Relaxed point defects in AsLaBa2Sr6S8 (P42/mnm)

Each is one defect in a periodic cell, named by the atoms that it adds and removes. Nearby atoms may have rearranged, and its site needn't be the most stable one. Unless it was free, the lattice is the bulk crystal's, which may come from another functional.

One S vacancy (As4Ba8La4S31Sr24, net moment 1 μB), relaxed in r2SCAN+rVV10:
71
Lattice="0 0 12.2423 13.0113 0 0 13.0113 13.0113 12.2423" pbc="T T T"
Sr 8.663 0.025 3.075
La 13.003 0.008 3.072
S 6.427 2.098 3.053
S 10.935 2.077 3.062
S 15.144 2.137 3.058
As 0 0 6.121
S 8.598 0.077 6.121
Ba 2.216 2.217 6.121
Sr 6.478 2.152 6.121
Sr 10.837 2.175 6.121
S 8.627 4.384 6.121
S 12.934 4.414 6.121
S 17.444 4.441 6.121
Sr 15.161 6.484 6.121
Sr 8.663 0.025 9.167
La 13.003 0.008 9.17
S 6.427 2.098 9.189
S 10.935 2.077 9.18
S 15.144 2.137 9.184
Sr 4.33 4.329 9.18
Ba 8.727 4.284 9.162
Sr 12.986 4.349 9.167
S 15.117 6.44 9.205
As 19.504 6.518 9.214
S 10.913 6.585 9.189
Sr 8.683 8.681 9.18
Sr 13.028 8.664 9.173
Ba 17.299 8.724 9.197
As 12.994 0.018 12.242
S 8.621 0.094 12.242
Sr 6.474 2.138 12.242
Ba 2.221 2.207 12.242
Sr 10.84 2.172 12.242
S 8.661 4.35 12.242
S 12.918 4.391 12.242
S 17.443 4.456 12.242
La 6.636 6.376 12.242
Sr 15.071 6.381 12.242
Sr 10.873 6.537 12.242
S 13.13 8.604 12.242
S 21.567 8.58 12.242
Ba 10.805 10.791 12.242
Sr 15.101 10.922 12.242
Sr 19.642 10.952 12.242
S 17.419 12.893 12.242
Sr 4.33 4.329 15.305
Ba 8.727 4.284 15.322
Sr 12.986 4.349 15.317
S 15.117 6.44 15.28
As 19.504 6.518 15.271
S 10.913 6.585 15.295
Sr 8.683 8.681 15.305
Sr 13.028 8.664 15.311
Ba 17.299 8.724 15.288
S 15.091 10.932 15.287
S 19.582 10.905 15.28
S 23.885 10.879 15.3
Sr 17.359 12.995 15.311
Sr 10.859 6.533 18.363
La 19.515 6.507 18.363
S 13.092 8.604 18.363
S 17.377 8.645 18.363
S 21.581 8.578 18.363
Ba 10.795 10.795 18.363
Sr 15.181 10.841 18.363
Sr 19.538 10.862 18.363
S 17.419 12.931 18.363
S 15.091 10.932 21.44
S 19.582 10.905 21.447
S 23.885 10.879 21.426
Sr 17.359 12.995 21.415
